Relaxed point defects in Lu2Zr2O7 (C2/m)

Each is one defect in a periodic cell, named by the atoms that it adds and removes. Nearby atoms may have rearranged, and its site needn't be the most stable one. Unless it was free, the lattice is the bulk crystal's, which may come from another functional.

Lu in place of one O atom (Lu13O41Zr12, charge -1, atomic moments summing to 1.4 μB), loosely relaxed in r2SCAN:
66
Lattice="-0.978 9.2741 5.4508 -0.978 -9.2741 5.4508 10.2846 4.637 0.0316" pbc="T T T"
Lu 9.278 4.193 0.811
O 4.853 3.019 1.091
O 1.663 2.049 1.434
O 7.118 4.584 1.443
O 3.504 -0.009 1.465
Zr 4.915 4.67 2.23
Zr 1.194 0.301 2.365
O 6.307 0.075 2.584
O 3.015 4.749 2.633
Zr 1.174 4.523 3.215
Zr 1.021 -4.81 3.326
Zr 4.46 -0.068 3.266
Zr 8.108 4.681 3.464
O 9.132 -0.024 4.009
O 9.242 9.167 3.986
O 2.331 -0.066 4.134
O 5.704 4.656 4.088
O 0.912 -6.493 4.347
O 4.457 -1.791 4.255
O 4.523 1.546 4.429
O 7.838 2.9 4.363
O 1.167 2.955 4.391
O 1.144 6.122 4.446
O 7.794 6.4 4.432
O 4.399 7.613 4.422
O 1.116 -3.228 4.511
O 8.055 -3.403 4.713
Lu -0.96 -2.856 5.411
Lu -0.934 2.799 5.414
Lu -0.843 6.214 5.365
Lu 5.749 12.093 5.423
Lu 2.41 -7.522 5.532
Lu 5.875 -2.862 5.463
Lu 2.445 -1.831 5.478
Lu 2.501 1.707 5.51
Lu 5.88 2.886 5.454
Lu 5.856 6.445 5.511
Lu 2.382 7.561 5.485
Lu -0.966 -6.493 5.656
O 7.096 -1.268 6.168
O 0.115 7.988 6.321
O 7.37 11.086 6.537
O 3.993 -2.909 6.634
O 0.449 -1.673 6.583
O 0.53 1.73 6.643
O 3.863 2.998 6.568
O 3.758 6.326 6.618
O 7.265 7.702 6.618
O 7.311 1.821 6.718
O -0.865 -4.615 6.901
O 2.608 -0.056 6.938
O -0.816 4.621 6.893
O 5.94 4.68 6.888
Zr 0.399 0.02 7.619
Zr 7.253 0.07 7.612
Zr 7.24 9.389 7.646
Zr 3.767 4.647 7.652
O 8.758 4.765 7.959
O 1.935 4.497 8.286
O 5.432 0.032 8.355
Zr 6.97 4.523 8.635
Zr 3.529 -0.05 8.749
O 1.271 -0.022 9.469
O 4.78 4.572 9.456
O 7.075 2.886 9.74
O 3.411 1.608 9.811

Lu in place of one O atom (Lu13O41Zr12, charge -3, atomic moments summing to 1.4 μB), loosely relaxed in r2SCAN:
66
Lattice="-0.978 9.2741 5.4508 -0.978 -9.2741 5.4508 10.2846 4.637 0.0316" pbc="T T T"
Lu 9.473 4.288 0.728
O 4.885 3.016 1.151
O 7.231 4.597 1.372
O 3.465 0.031 1.466
O 1.717 2.449 1.734
Zr 4.949 4.695 2.228
Zr 1.143 0.477 2.378
O 6.3 -0.043 2.619
O 3.068 4.876 2.648
Zr 1.228 4.394 3.12
Zr 1.011 -4.809 3.304
Zr 4.42 -0.074 3.263
Zr 8.177 4.742 3.426
O 9.247 9.075 3.949
O 9.133 0.009 3.991
O 5.681 4.662 4.1
O 4.457 -1.826 4.214
O 2.391 -0.076 4.163
O 7.87 2.971 4.337
O 7.678 6.49 4.293
O 0.906 -6.441 4.419
O 4.55 1.55 4.422
O 1.113 6.073 4.361
O 1.121 -3.207 4.463
O 1.217 3.009 4.523
O 4.389 7.664 4.459
O 7.996 -3.269 4.592
Lu -0.911 2.662 5.339
Lu -0.863 6.133 5.341
Lu 5.909 -2.869 5.425
Lu -0.956 -2.828 5.397
Lu 5.895 2.905 5.437
Lu 5.804 12.09 5.435
Lu 2.467 -1.838 5.465
Lu 2.514 1.681 5.54
Lu 5.831 6.438 5.489
Lu 2.257 7.548 5.476
Lu 2.36 -7.482 5.612
Lu -0.948 -6.481 5.697
O 7.079 -1.277 6.231
O 0.13 7.791 6.409
O 7.305 10.911 6.483
O 4.033 -2.899 6.61
O 0.498 -1.71 6.567
O 3.894 2.961 6.591
O 3.678 6.293 6.575
O 7.287 7.561 6.645
O 0.563 1.755 6.739
O 7.304 1.823 6.668
O -0.898 -4.55 6.876
O -0.828 4.548 6.88
O 5.93 4.685 6.885
O 2.624 -0.075 6.959
Zr 0.384 -0.007 7.594
Zr 7.233 0.096 7.629
Zr 3.759 4.636 7.638
Zr 7.229 9.271 7.629
O 8.752 4.626 7.962
O 1.934 4.449 8.288
O 5.397 0.138 8.366
Zr 6.952 4.517 8.67
Zr 3.493 -0.004 8.797
O 4.751 4.561 9.442
O 1.238 -0.02 9.466
O 7.007 2.81 9.726
O 3.349 1.645 9.874

Lu in place of one O atom (Lu13O41Zr12, charge +2, atomic moments summing to 0.6 μB), loosely relaxed in r2SCAN:
66
Lattice="-0.978 9.2741 5.4508 -0.978 -9.2741 5.4508 10.2846 4.637 0.0316" pbc="T T T"
O 4.568 3.042 1.249
O 6.877 4.639 1.414
O 3.566 0.148 1.48
Zr 1.273 0.036 2.081
Zr 4.858 4.865 2.16
O 9.656 4.985 2.325
O 2.899 4.659 2.622
Lu 3.001 2.495 2.769
O 6.407 -0.092 2.913
Zr 7.945 4.681 3.235
Zr 1.073 -4.712 3.293
Zr 4.523 -0.163 3.261
Zr 0.995 4.815 3.276
O 2.308 0.139 3.99
O 5.741 4.683 3.986
O 9.179 -0.051 4.069
O 9.247 9.245 4.067
O 4.436 1.676 4.208
O 1.428 3.074 4.236
O 4.355 -1.834 4.251
O 7.979 3.049 4.334
O 0.998 6.446 4.329
O 0.933 -6.376 4.395
O 1.077 -3.068 4.372
O 7.88 -2.993 4.357
O 7.899 6.268 4.396
O 4.44 7.552 4.387
Lu 5.88 -2.869 5.401
Lu 2.404 -1.727 5.4
Lu 9.294 1.73 5.448
Lu 5.9 2.889 5.424
Lu 9.276 -1.843 5.537
Lu -0.984 6.424 5.526
Lu 5.866 6.385 5.509
Lu 2.415 7.543 5.507
Lu 9.228 7.514 5.519
Lu 5.904 12.123 5.46
Lu 2.422 1.723 5.686
O 0.415 -1.675 6.513
O 7.212 -1.603 6.529
O 0.397 1.635 6.504
O 7.239 1.609 6.492
O 3.946 2.933 6.547
O 3.883 -2.751 6.616
O 3.793 6.282 6.614
O 7.275 7.65 6.554
O 7.271 10.95 6.648
O 0.485 7.517 6.686
O -0.877 -4.618 6.911
O 2.583 -0.039 6.937
O -0.854 4.624 6.916
O 5.995 4.622 6.904
Zr 0.35 -0.05 7.615
Zr 7.238 0.007 7.65
Zr 3.804 4.595 7.652
Zr 7.262 9.273 7.701
O 8.764 4.592 8.089
O 1.951 4.282 8.193
O 5.437 0.016 8.365
Zr 6.942 4.609 8.748
Zr 3.548 -0.078 8.763
O 1.34 -0.052 9.42
O 4.748 4.6 9.471
O 3.505 1.586 9.891
O 6.9 2.953 9.854
Lu 1.464 1.711 10.712

Lu in place of one O atom (Lu13O41Zr12, charge +4, atomic moments summing to 0.4 μB), loosely relaxed in r2SCAN:
66
Lattice="-0.978 9.2741 5.4508 -0.978 -9.2741 5.4508 10.2846 4.637 0.0316" pbc="T T T"
O 4.509 2.907 1.079
O 6.942 4.533 1.437
O 3.137 -0.026 1.788
Zr 4.878 4.653 2.148
Lu 2.777 2.279 2.432
O 2.897 4.468 2.488
O -0.452 -0.032 2.595
O 6.304 -0.028 2.645
Zr 1.265 -0.89 2.741
Zr 1.038 -4.442 3.195
Zr 1.06 4.825 3.236
Zr 4.505 -0.146 3.324
Zr 7.955 4.676 3.263
O 1.108 -2.557 4.048
O 9.177 0.243 4.036
O 4.273 1.787 4.025
O 1.375 2.941 4.041
O 5.677 4.692 3.993
O 9.323 9.214 4.056
O 1.079 6.515 4.23
O 0.799 -6.096 4.297
O 7.936 -2.905 4.313
O 2.327 -0.023 4.27
O 4.458 -1.732 4.447
O 7.834 3.104 4.418
O 7.859 6.286 4.359
O 4.367 7.695 4.563
Lu 9.228 -1.608 5.422
Lu 5.774 2.923 5.414
Lu -0.962 6.34 5.394
Lu 6.083 12.143 5.391
Lu 5.933 -2.898 5.474
Lu 5.826 6.415 5.49
Lu 9.225 7.447 5.514
Lu 2.384 1.732 5.607
Lu 9.141 1.889 5.576
Lu 2.388 7.663 5.55
Lu 2.501 -1.764 5.665
O 0.421 1.607 6.525
O 7.109 1.598 6.525
O 3.818 3.009 6.513
O 7.354 10.846 6.513
O 0.48 -1.744 6.602
O 7.282 -1.618 6.552
O 7.295 7.576 6.598
O 3.957 -2.915 6.71
O 3.649 6.283 6.694
O 0.525 7.083 6.748
O -0.892 -4.522 6.905
O -0.823 4.55 6.886
O 5.903 4.646 6.897
O 2.633 -0.03 7.008
Zr 0.392 -0.052 7.672
Zr 7.237 -0.021 7.688
Zr 3.782 4.608 7.703
Zr 7.226 9.254 7.655
O 8.766 4.569 7.949
O 5.509 -0.296 8.504
O 1.987 4.184 8.654
Zr 6.968 4.706 8.679
Zr 3.617 -0.043 8.799
O 1.38 0.25 9.476
O 4.825 4.663 9.473
O 3.769 1.796 9.566
O 7.028 3.064 9.826
Lu 1.75 2.368 10.052

Lu in place of one O atom (Lu13O41Zr12, charge -2, atomic moments summing to 0.6 μB), loosely relaxed in r2SCAN:
66
Lattice="-0.978 9.2741 5.4508 -0.978 -9.2741 5.4508 10.2846 4.637 0.0316" pbc="T T T"
Lu 3.369 1.796 0.181
Lu 9.69 4.312 0.748
O 4.898 3.07 1.159
O 7.379 4.588 1.36
O 3.463 0.049 1.461
O 1.693 2.607 1.689
Zr 4.864 4.735 2.243
O 6.288 -0.07 2.628
O 2.991 4.979 2.557
Zr 0.97 0.977 2.878
Zr 1.182 4.355 3.057
Zr 4.4 -0.098 3.243
Zr 1.023 -4.841 3.301
Zr 8.207 4.801 3.393
O 9.253 9.032 3.906
O 9.138 -0.013 3.998
O 5.606 4.647 4.093
O 4.422 -1.853 4.187
O 2.318 -0.045 4.178
O 1.202 2.706 4.285
O 7.598 6.467 4.318
O 0.893 -6.506 4.387
O 7.896 3.063 4.373
O 1.147 5.907 4.425
O 4.391 7.628 4.431
O 1.112 -3.227 4.466
O 4.545 1.496 4.462
O 8.113 -3.344 4.62
Lu -0.894 6.047 5.316
Lu 9.325 7.26 5.321
Lu 5.919 -2.882 5.396
Lu -0.942 -2.786 5.382
Lu 5.886 2.903 5.424
Lu 2.46 -1.852 5.461
Lu 5.789 6.417 5.503
Lu 2.219 7.522 5.46
Lu 5.841 12.093 5.466
Lu -0.944 -6.402 5.644
Lu 2.564 1.671 5.63
O 7.069 -1.245 6.109
O 0.128 7.713 6.176
O 7.287 10.79 6.427
O 0.499 -1.651 6.537
O 4.084 -2.893 6.597
O 3.882 3.021 6.581
O 3.638 6.308 6.61
O 0.577 1.779 6.717
O 7.271 1.837 6.7
O 7.287 7.474 6.701
O -0.92 -4.483 6.846
O -0.798 4.515 6.877
O 5.908 4.677 6.889
O 2.641 -0.076 6.988
Zr 0.412 0.026 7.606
Zr 7.223 0.062 7.574
Zr 7.215 9.201 7.639
Zr 3.747 4.666 7.675
O 8.761 4.588 7.913
O 5.422 0.152 8.392
O 1.972 4.383 8.422
Zr 6.968 4.536 8.616
Zr 3.521 -0.014 8.83
O 4.81 4.582 9.444
O 1.239 -0.02 9.473
O 3.374 1.625 9.933
O 7.024 2.964 9.852

Lu in place of one O atom (Lu13O41Zr12, charge -4, atomic moments summing to 0.5 μB), loosely relaxed in r2SCAN:
66
Lattice="-0.978 9.2741 5.4508 -0.978 -9.2741 5.4508 10.2846 4.637 0.0316" pbc="T T T"
Lu 3.32 1.786 0.209
Lu 9.789 4.401 0.789
O 4.848 3.084 1.202
O 3.524 0.018 1.456
O 7.268 4.68 1.462
O 1.709 2.672 1.743
Zr 4.877 4.786 2.247
O 3.004 5.027 2.573
O 6.31 0.098 2.686
Zr 0.929 0.991 2.877
Zr 1.19 4.365 3.055
Zr 1.026 -4.827 3.272
Zr 4.415 -0.057 3.257
Zr 8.224 4.876 3.399
O 9.314 8.948 3.912
O 9.153 0.027 3.979
O 5.588 4.715 4.118
O 4.489 -1.788 4.228
O 2.323 -0.039 4.182
O 7.883 3.093 4.244
O 1.216 2.698 4.301
O 0.91 -6.444 4.417
O 1.159 -3.22 4.435
O 4.46 1.593 4.4
O 1.168 5.9 4.442
O 7.621 6.453 4.446
O 4.4 7.641 4.503
O 8.069 -3.35 4.675
Lu 9.329 10.73 5.235
Lu 9.308 1.866 5.329
Lu -0.92 2.634 5.318
Lu 5.857 2.936 5.367
Lu 5.998 -2.837 5.461
Lu 2.452 -1.824 5.462
Lu 2.232 7.496 5.486
Lu 5.782 6.4 5.604
Lu 5.809 12.161 5.571
Lu -0.981 -6.385 5.693
Lu 2.543 1.668 5.654
O 0.133 7.693 6.156
O 7.12 -1.251 6.306
O 7.262 1.681 6.277
O 7.279 10.79 6.312
O 0.454 -1.627 6.506
O 4.05 -2.867 6.571
O 3.908 2.961 6.617
O 3.691 6.301 6.661
O 7.221 7.54 6.741
O 0.563 1.797 6.775
O -0.899 -4.413 6.863
O -0.847 4.538 6.862
O 2.61 -0.079 7.008
O 5.945 4.61 6.967
Zr 0.359 0.018 7.629
Zr 7.228 9.268 7.616
Zr 7.22 0.276 7.671
Zr 3.81 4.625 7.699
O 1.944 4.403 8.248
O 8.78 4.611 8.177
O 5.343 0.029 8.273
Zr 6.962 4.211 8.804
Zr 3.49 -0.012 8.863
O 7.212 2.175 8.929
O 1.244 -0.04 9.488
O 4.747 4.515 9.507
O 3.377 1.64 9.96

Zr in place of one O atom (Lu12O41Zr13, charge +2), loosely relaxed in r2SCAN:
66
Lattice="-0.978 9.2741 5.4508 -0.978 -9.2741 5.4508 10.2846 4.637 0.0316" pbc="T T T"
O 4.711 3.041 1.035
O 6.968 4.628 1.443
O 3.597 0.25 1.455
Zr 4.908 4.774 2.182
Zr 8.186 0.056 2.283
Zr 1.392 0.261 2.257
O 2.839 4.75 2.41
O 9.758 5.201 2.523
Zr 3.208 2.603 2.599
O 6.356 0.019 2.969
Zr 1.049 -4.77 3.318
Zr 4.465 -0.225 3.269
Zr 1.042 4.74 3.269
Zr 7.997 4.715 3.261
O 1.506 2.905 4.007
O 5.753 4.669 4.023
O 2.283 -0.136 4.094
O 9.138 -0.057 4.094
O 4.315 1.691 4.119
O 9.262 9.212 4.081
O 0.852 -6.491 4.317
O 4.373 -1.903 4.255
O 7.995 3.052 4.32
O 1.05 -3.155 4.431
O 7.919 -3.079 4.438
O 4.397 7.538 4.437
O 1.074 6.273 4.506
O 7.834 6.275 4.459
Lu 5.882 -2.886 5.445
Lu 5.868 2.899 5.408
Lu 5.899 12.11 5.443
Lu 2.404 -1.852 5.486
Lu 9.236 -1.779 5.527
Lu 9.278 1.747 5.477
Lu 5.833 6.382 5.535
Lu 2.401 7.581 5.53
Lu 2.419 1.66 5.568
Lu -0.95 6.467 5.558
Lu 9.139 7.542 5.553
O 0.394 1.671 6.423
O 0.383 -1.655 6.534
O 7.201 -1.547 6.497
O 7.207 1.649 6.52
O 3.872 2.97 6.455
O 0.394 7.883 6.549
O 7.206 7.695 6.604
O 3.938 -2.766 6.682
O 3.731 6.303 6.7
O 7.282 10.984 6.659
O -0.909 -4.606 6.925
O 2.566 -0.049 6.924
O 5.954 4.601 6.905
O -0.862 4.663 6.949
Zr 0.345 0.005 7.579
Zr 7.244 0.031 7.672
Zr 3.77 4.573 7.668
O 8.758 4.644 8.072
O 5.451 -0.114 8.384
O 1.967 4.206 8.368
Zr 3.555 -0.154 8.721
Zr 6.933 4.58 8.742
O 1.316 -0.057 9.403
O 4.766 4.576 9.466
O 3.573 1.551 9.774
O 6.935 2.911 9.817
Lu 1.552 1.767 10.577

Zr in place of one O atom (Lu12O41Zr13, charge +4), loosely relaxed in r2SCAN:
66
Lattice="-0.978 9.2741 5.4508 -0.978 -9.2741 5.4508 10.2846 4.637 0.0316" pbc="T T T"
O 4.8 3.013 1.126
O 1.345 1.849 1.205
O 0.889 -1.551 1.325
O 3.336 -0.07 1.426
O 8.414 1.783 1.381
O 7.038 4.692 1.458
Zr 1.352 0.236 2.227
Zr 4.82 4.641 2.216
O 6.233 0.077 2.381
Zr 9.779 2.508 2.757
O 3.052 4.692 3.003
Zr 4.461 0.025 3.232
Zr 7.931 4.867 3.245
Zr 1.141 4.598 3.304
O 2.249 0.049 4.01
O 9.107 0.089 4.018
O 5.951 4.57 4.044
O 9.209 9.256 4
O 0.855 -2.865 4.106
O 8.384 3.086 4.162
O 0.988 -6.377 4.33
O 7.904 -2.953 4.293
O 1.033 2.922 4.338
O 7.967 6.471 4.283
O 4.511 7.595 4.333
O 4.489 -1.569 4.356
O 4.453 1.632 4.368
O 1.077 6.267 4.464
Lu 9.328 11.022 5.234
Lu 2.461 -7.514 5.444
Lu 5.862 -2.86 5.419
Lu 2.465 -1.746 5.445
Lu 2.587 7.492 5.385
Lu 9.251 -1.73 5.451
Lu 2.442 1.765 5.506
Lu -0.922 2.908 5.477
Lu 5.756 2.865 5.536
Lu 5.901 6.391 5.49
Lu 5.855 12.161 5.481
Lu -0.999 -2.88 5.697
O 3.817 -3.06 6.473
O 7.255 1.63 6.478
O 0.529 -1.71 6.572
O 7.287 -1.695 6.579
O 0.424 1.682 6.641
O 3.831 3.02 6.587
O 3.918 6.322 6.588
O 7.352 7.531 6.61
O -0.812 -4.647 6.931
O 2.603 -0.022 6.881
O 6.01 4.63 6.928
O -0.847 4.729 6.906
Zr 7.239 -0.035 7.643
Zr 0.403 -0.026 7.657
Zr 3.836 4.677 7.684
Zr 7.157 9.138 7.678
O -1.454 -0.29 8.193
O 5.411 0.06 8.22
O 1.989 4.756 8.344
Zr 3.543 0.011 8.72
Zr 0.135 4.497 8.688
Zr 6.966 4.608 8.738
O 1.362 -0.006 9.464
O 4.771 4.625 9.505
O 6.824 2.922 9.816
O 3.491 1.63 9.87

Zr in place of one O atom (Lu12O41Zr13, charge +6), loosely relaxed in r2SCAN:
66
Lattice="-0.978 9.2741 5.4508 -0.978 -9.2741 5.4508 10.2846 4.637 0.0316" pbc="T T T"
O 4.755 3.006 1.15
O 1.255 1.825 1.263
O 0.361 -1.357 1.406
O 3.294 -0.149 1.364
O 8.207 1.569 1.46
O 7.041 4.688 1.491
Zr 1.466 0.163 2.125
Zr 4.77 4.633 2.225
O 6.063 -0.207 2.273
Zr 9.751 2.054 2.733
O 3.074 4.822 3.154
Zr 4.398 0.004 3.279
Zr 1.144 4.636 3.329
Zr 7.789 4.799 3.321
O 2.194 0.041 3.972
O 9.08 0.192 3.957
O 9.165 9.303 3.982
O 0.97 -3.053 4.064
O 8.87 3.27 4.05
O 5.969 4.48 4.097
O 7.859 -2.732 4.153
O 4.674 7.612 4.235
O 1.012 2.967 4.347
O 8.01 6.438 4.251
O 0.944 -6.482 4.362
O 4.447 -1.557 4.413
O 4.44 1.621 4.387
O 1.046 6.323 4.497
Lu 2.727 7.446 5.216
Lu 9.301 11.08 5.174
Lu 2.512 -7.541 5.404
Lu 5.844 -2.83 5.449
Lu 2.449 -1.77 5.46
Lu 9.248 -1.693 5.464
Lu 2.414 1.796 5.506
Lu -0.926 2.965 5.458
Lu 5.913 6.36 5.506
Lu 5.846 12.167 5.493
Lu -0.896 -2.864 5.707
Lu 5.681 2.785 5.679
O 7.367 1.673 6.381
O 3.804 -3.072 6.501
O 3.922 6.279 6.528
O 7.299 -1.674 6.589
O 0.532 -1.627 6.575
O 3.776 3.017 6.646
O 7.411 7.453 6.585
O 2.575 0.019 6.85
O 0.435 1.866 6.763
O -0.767 -4.623 6.932
O -0.792 4.878 6.936
O 6.023 4.606 6.968
Zr 7.255 0.019 7.587
Zr 0.406 0.064 7.671
Zr 3.88 4.688 7.716
Zr 6.974 8.923 7.754
O 5.38 0.364 7.88
O -1.417 -0.229 8.322
Zr 3.612 0.059 8.637
Zr 0.268 4.3 8.637
O 2.121 4.572 8.572
Zr 6.98 4.707 8.772
O 1.443 -0.01 9.42
O 4.82 4.689 9.538
O 3.524 1.62 9.872
O 6.802 3.014 9.868

Zr in place of one O atom (Lu12O41Zr13, charge -2), loosely relaxed in r2SCAN:
66
Lattice="-0.978 9.2741 5.4508 -0.978 -9.2741 5.4508 10.2846 4.637 0.0316" pbc="T T T"
O 4.841 3.014 1.128
O 1.474 1.787 1.197
O 3.569 0.018 1.426
O 6.966 4.684 1.409
Zr 4.863 4.687 2.191
Zr 1.162 0.121 2.302
O 2.949 4.703 2.623
Zr -0.484 -1.983 2.724
O 6.368 0.168 2.697
Zr 0.988 -4.616 3.202
Zr 4.489 0.032 3.241
Zr 8.151 4.757 3.176
Zr 1.127 4.643 3.266
O 5.714 4.667 4.045
O 9.208 9.229 3.993
O 2.359 0.039 4.056
O 9.107 -0.139 4.189
O 7.994 2.928 4.215
O 1.007 -6.301 4.331
O 7.866 -3.028 4.337
O 0.91 -2.879 4.311
O 4.466 -1.663 4.275
O 7.841 6.389 4.334
O 4.497 1.668 4.382
O 1.072 6.319 4.354
O 4.449 7.656 4.441
O 1.175 3.088 4.458
Lu -0.932 6.346 5.329
Lu 5.854 -2.876 5.414
Lu 2.41 -1.731 5.423
Lu -0.943 2.788 5.398
Lu 5.905 2.927 5.395
Lu 2.413 -7.462 5.489
Lu 9.272 -1.866 5.541
Lu 2.476 1.741 5.488
Lu 5.917 6.43 5.482
Lu 2.423 7.55 5.541
Lu 5.915 12.175 5.507
Lu 9.26 1.71 5.594
O 3.842 -2.944 6.514
O 7.162 -1.547 6.463
O 0.466 1.616 6.585
O 7.255 1.688 6.578
O 3.879 2.989 6.572
O 3.831 6.284 6.567
O 7.306 7.64 6.609
O 7.425 11.05 6.624
O 0.47 -1.766 6.667
O -0.781 4.516 6.75
O 0.334 7.561 6.718
O -0.881 -4.682 6.937
O 2.599 -0.03 6.938
O 6.026 4.652 6.901
Zr 0.404 -0.042 7.649
Zr 7.223 0.008 7.654
Zr 3.786 4.638 7.654
Zr 7.309 9.319 7.747
O -1.467 -0.094 8.176
O 5.386 -0.006 8.284
O 1.943 4.733 8.254
Zr 6.943 4.582 8.731
Zr 3.511 0.012 8.788
O 1.316 0.019 9.489
O 4.761 4.599 9.458
O 6.873 2.846 9.695
O 3.512 1.66 9.868

Zr in place of one O atom (Lu12O41Zr13, charge -4), loosely relaxed in r2SCAN:
66
Lattice="-0.978 9.2741 5.4508 -0.978 -9.2741 5.4508 10.2846 4.637 0.0316" pbc="T T T"
O 4.824 3.031 1.125
O 1.524 1.878 1.257
O 3.612 0.049 1.422
O 6.943 4.696 1.394
Zr 4.852 4.705 2.189
Zr 1.237 0.175 2.318
O 2.95 4.748 2.645
Zr -0.481 -1.898 2.732
O 6.455 0.071 2.785
Zr 4.589 0.037 3.233
Zr 8.106 4.823 3.168
Zr 0.833 -4.657 3.253
Zr 1.116 4.655 3.278
O 5.706 4.698 4.044
O 9.212 9.236 3.97
O 2.398 0.056 4.073
O 4.449 -1.684 4.249
O 7.967 2.999 4.238
O 0.931 -6.422 4.301
O 0.888 -2.838 4.269
O 8.957 -0.131 4.323
O 1.085 6.342 4.346
O 7.794 6.497 4.267
O 7.842 -3.065 4.352
O 4.524 1.69 4.363
O 1.212 3.08 4.444
O 4.467 7.673 4.46
Lu 5.837 -2.877 5.385
Lu 2.386 -1.728 5.385
Lu -0.925 2.783 5.385
Lu 5.931 2.939 5.385
Lu -0.909 6.343 5.388
Lu 2.399 -7.449 5.477
Lu 2.494 1.741 5.498
Lu 9.234 1.688 5.532
Lu 5.931 6.441 5.51
Lu 5.93 12.17 5.524
Lu 9.253 -1.882 5.559
Lu 2.409 7.56 5.571
O 3.819 -2.942 6.495
O 7.126 -1.577 6.489
O 0.475 1.576 6.563
O 7.243 1.69 6.587
O 3.904 2.954 6.588
O -0.638 4.534 6.62
O 3.821 6.284 6.571
O 7.39 7.515 6.648
O 0.48 -1.788 6.667
O 0.376 7.622 6.709
O 7.444 11.095 6.67
O 2.603 -0.045 6.943
O 6.036 4.644 6.884
O -0.888 -4.69 6.966
Zr 0.389 -0.068 7.643
Zr 7.227 0.003 7.648
Zr 3.704 4.62 7.654
Zr 7.484 9.278 7.696
O 1.861 4.615 8.131
O 8.805 4.496 8.219
O 5.373 0.025 8.263
Zr 6.919 4.558 8.726
Zr 3.508 0.015 8.794
O 1.314 0.01 9.486
O 4.719 4.58 9.461
O 6.843 2.827 9.696
O 3.517 1.653 9.889

Zr in place of one O atom (Lu12O41Zr13, charge +3, atomic moments summing to 0.7 μB), loosely relaxed in r2SCAN:
66
Lattice="-0.978 9.2741 5.4508 -0.978 -9.2741 5.4508 10.2846 4.637 0.0316" pbc="T T T"
O 4.778 3.007 1.133
O 1.311 1.787 1.196
O 0.911 -1.595 1.291
O 8.369 1.767 1.28
O 3.351 -0.093 1.436
O 6.992 4.696 1.444
Zr 4.818 4.646 2.209
Zr 1.33 0.166 2.253
O 6.244 0.079 2.404
Zr 9.765 2.536 2.759
O 3.05 4.706 3.012
Zr 4.466 0.024 3.239
Zr 7.95 4.79 3.22
Zr 1.104 -4.716 3.257
Zr 1.14 4.606 3.312
O 2.295 0.068 4.021
O 9.118 0.096 4.01
O 5.934 4.559 4.03
O 9.206 9.245 4.002
O 0.893 -2.872 4.219
O 8.329 3.033 4.219
O 7.897 -2.95 4.301
O 4.489 -1.581 4.35
O 7.996 6.414 4.28
O 4.509 7.6 4.332
O 1.001 -6.334 4.35
O 4.485 1.632 4.378
O 1.05 2.94 4.354
O 1.063 6.274 4.456
Lu 9.299 11.025 5.233
Lu 5.854 -2.862 5.421
Lu 2.448 -1.735 5.445
Lu 9.255 -1.734 5.449
Lu 2.576 7.489 5.393
Lu 2.432 -7.52 5.466
Lu 2.461 1.771 5.503
Lu -0.924 2.895 5.473
Lu 5.802 2.865 5.522
Lu 5.919 6.383 5.458
Lu 5.857 12.167 5.478
Lu -0.97 -2.878 5.708
O 3.801 -3.046 6.475
O 7.274 1.629 6.508
O 0.532 -1.708 6.632
O 7.275 -1.681 6.565
O 0.435 1.683 6.631
O 3.862 3.014 6.583
O 3.926 6.312 6.562
O 7.342 7.552 6.581
O -0.806 -4.662 6.936
O 2.603 -0.001 6.898
O 6.027 4.638 6.91
O -0.859 4.727 6.904
Zr 7.241 -0.038 7.647
Zr 7.17 9.174 7.649
Zr 0.409 -0.007 7.67
Zr 3.835 4.676 7.666
O -1.452 -0.232 8.205
O 5.41 0.064 8.228
O 1.978 4.776 8.283
Zr 3.542 0.022 8.731
Zr 6.96 4.623 8.729
O 1.358 -0.002 9.48
O 4.766 4.639 9.486
O 6.815 2.923 9.769
O 3.476 1.639 9.877

Zr in place of one O atom (Lu12O41Zr13, charge +1, atomic moments summing to 0.7 μB), loosely relaxed in r2SCAN:
66
Lattice="-0.978 9.2741 5.4508 -0.978 -9.2741 5.4508 10.2846 4.637 0.0316" pbc="T T T"
O 4.785 3.037 1.044
O 3.537 0.273 1.476
O 6.971 4.639 1.453
Zr 4.878 4.759 2.188
Zr 1.342 0.194 2.257
O 2.859 4.823 2.458
Zr 3.103 2.605 2.56
O 9.721 5.099 2.571
O 6.356 0.001 2.826
Zr 1.03 4.691 3.241
Zr 1.053 -4.759 3.306
Zr 4.481 -0.156 3.26
Zr 7.954 4.691 3.28
O 5.729 4.673 4.035
O 2.279 -0.115 4.088
O 9.143 -0.047 4.062
O 9.221 9.249 4.051
O 4.329 1.673 4.183
O 1.321 2.936 4.196
O 0.878 -6.463 4.332
O 4.409 -1.832 4.273
O 7.942 3.016 4.321
O 1.048 -3.137 4.412
O 7.926 -3.075 4.439
O 1.099 6.249 4.49
O 7.856 6.269 4.463
O 4.421 7.558 4.451
Lu 5.832 2.897 5.413
Lu 5.883 -2.883 5.455
Lu 2.412 -1.836 5.468
Lu 9.255 -1.782 5.538
Lu 9.271 1.745 5.46
Lu -0.938 6.442 5.511
Lu 5.855 6.393 5.541
Lu 9.241 7.532 5.495
Lu 2.399 7.57 5.524
Lu 5.899 12.12 5.462
Lu 2.423 1.685 5.557
O 0.38 -1.654 6.51
O 7.211 -1.559 6.502
O 0.399 1.652 6.495
O 7.187 1.658 6.512
O 3.867 2.973 6.498
O 0.396 7.837 6.521
O 3.933 -2.798 6.649
O 7.274 7.676 6.578
O 7.313 10.98 6.639
O 3.75 6.312 6.698
O -0.924 -4.591 6.891
O 2.568 -0.058 6.925
O 5.962 4.613 6.914
O -0.824 4.651 6.918
Zr 0.361 -0.019 7.6
Zr 7.235 0.038 7.653
Zr 3.782 4.592 7.677
Zr 7.241 9.312 7.692
O 8.774 4.601 8.111
O 5.431 -0.137 8.329
O 1.978 4.266 8.381
Zr 3.547 -0.137 8.727
Zr 6.94 4.582 8.748
O 1.331 -0.062 9.42
O 4.769 4.589 9.477
O 3.596 1.558 9.777
O 6.932 2.908 9.802
Lu 1.569 1.782 10.612
